Relaxed structures: P-3m1 Ge2Sb2Te5(0001) on R-3m Sb2Te3(0001)

1 cell of Ge2Sb2Te5(0001) on 1 of Sb2Te3(0001), with [2-1-10] along [1-210]; the film is strained by +0.9% and +0.9% in the plane and −0.8% along its normal. The learned potential PET-MAD placed the film on the substrate, for up to three pairs of terminations. DFT then relaxed up to 6 Å on each side of the interface, with the rest of the substrate held and the rest of the film rigid, and the same atoms of each slab alone.

The interface (4 Ge, 10 Sb and 19 Te atoms), relaxed in r2SCAN+rVV10:
33
Lattice="4.2821 0 0 -2.141 3.7084 0 0 0 76.8" pbc="T T F"
Te 0.005 0 7.186
Sb 2.145 1.239 8.877
Te 0.002 2.474 10.85
Sb 0 0 12.817
Te 2.141 1.236 14.518
Te 0 2.472 17.547
Sb 0 0 19.248
Te 2.141 1.236 21.222
Sb 0 2.472 23.196
Te 0 0 24.897
Te 2.141 1.236 27.926
Sb 0 2.472 29.627
Te 4.28 0.001 31.61
Sb 2.142 1.235 33.589
Te -0.01 2.478 35.294
Te 0 0.005 38.302
Sb 2.108 1.263 40.003
Te 0 2.478 42
Ge 4.26 0.02 43.669
Te 2.119 1.255 45.377
Ge -0.022 2.492 47.085
Te 4.26 0.019 48.732
Sb 2.119 1.256 50.745
Te -0.022 2.491 52.431
Te 4.26 0.019 55.52
Sb 2.119 1.256 57.206
Te -0.022 2.491 59.219
Ge 4.26 0.02 60.866
Te 2.119 1.255 62.574
Ge -0.022 2.492 64.282
Te 4.262 0.021 65.929
Sb 2.124 1.259 67.929
Te -0.019 2.493 69.617

The strained slab of P-3m1 Ge2Sb2Te5(0001) alone (4 Ge, 4 Sb and 10 Te atoms), relaxed in r2SCAN+rVV10:
18
Lattice="4.2821 0 0 -2.141 3.7084 0 0 0 44.8" pbc="T T F"
Te 0.01 0.001 6.741
Sb 2.109 1.262 8.43
Te 0.011 2.472 10.424
Ge 4.268 0.015 12.091
Te 2.126 1.25 13.799
Ge -0.015 2.488 15.507
Te 4.268 0.014 17.154
Sb 2.126 1.251 19.167
Te -0.014 2.487 20.853
Te 4.267 0.014 23.942
Sb 2.126 1.251 25.628
Te -0.015 2.487 27.641
Ge 4.268 0.015 29.288
Te 2.126 1.25 30.996
Ge -0.015 2.488 32.704
Te 4.269 0.016 34.351
Sb 2.132 1.255 36.351
Te -0.011 2.488 38.039
